Relaxed crystal structures

Nd2MgTiO6 (P21/c), relaxed in r2SCAN:
{"group": "P2_1/c", "cell": {"a": 5.462, "b": 5.613, "c": 9.507, "beta": 125.05}, "sites": [["Nd", "4e", 0.2374, 0.051, 0.7493], ["Mg", "2a", 0, 0, 0], ["Ti", "2d", 0.5, 0, 0.5], ["O", "4e", 0.1683, 0.1997, 0.4545], ["O", "4e", 0.2527, 0.7137, 0.4516], ["O", "4e", 0.345, 0.0254, 0.2567]]}

BiTiNbO6 (P1), relaxed in r2SCAN:
{"group": "P1", "cell": {"a": 5.286, "b": 6.944, "c": 7.569, "alpha": 67.96, "beta": 69.97, "gamma": 81.75}, "sites": [["Bi", "1a", 0, 0, 0], ["Bi", "1a", 0.4645, 0.9902, 0.5027], ["Ti", "1a", 0.0103, 0.3565, 0.2367], ["Ti", "1a", 0.5243, 0.3655, 0.7208], ["Nb", "1a", 0.4336, 0.5996, 0.2819], ["Nb", "1a", 0.9295, 0.5887, 0.7968], ["O", "1a", 0.0111, 0.849, 0.7804], ["O", "1a", 0.1565, 0.6586, 0.1667], ["O", "1a", 0.1975, 0.3765, 0.9472], ["O", "1a", 0.2458, 0.5778, 0.5661], ["O", "1a", 0.2853, 0.2934, 0.3489], ["O", "1a", 0.4188, 0.1124, 0.739], ["O", "1a", 0.5664, 0.8641, 0.188], ["O", "1a", 0.6477, 0.6586, 0.6898], ["O", "1a", 0.7082, 0.4281, 0.4384], ["O", "1a", 0.7355, 0.5167, 0.0835], ["O", "1a", 0.7966, 0.2865, 0.8293], ["O", "1a", 0.8782, 0.0978, 0.3176]]}

BiTiNbO6 (Pna21), relaxed in r2SCAN:
{"group": "Pna2_1", "cell": {"a": 11.074, "b": 5.33, "c": 7.517}, "sites": [["Bi", "4a", 0.0393, 0.5562, 0.265], ["Ti", "4a", 0.1399, 0.0331, 1.009], ["Nb", "4a", 0.1484, 0.0364, 0.5218], ["O", "4a", 0.9735, 0.2307, 0.056], ["O", "4a", 0.9735, 0.2338, 0.4834], ["O", "4a", 0.2105, 0.3665, 0.0797], ["O", "4a", 0.2158, 0.3706, 0.4607], ["O", "4a", 0.1431, 0.9468, 0.2683], ["O", "4a", 0.1203, 0.1623, 0.7707]]}
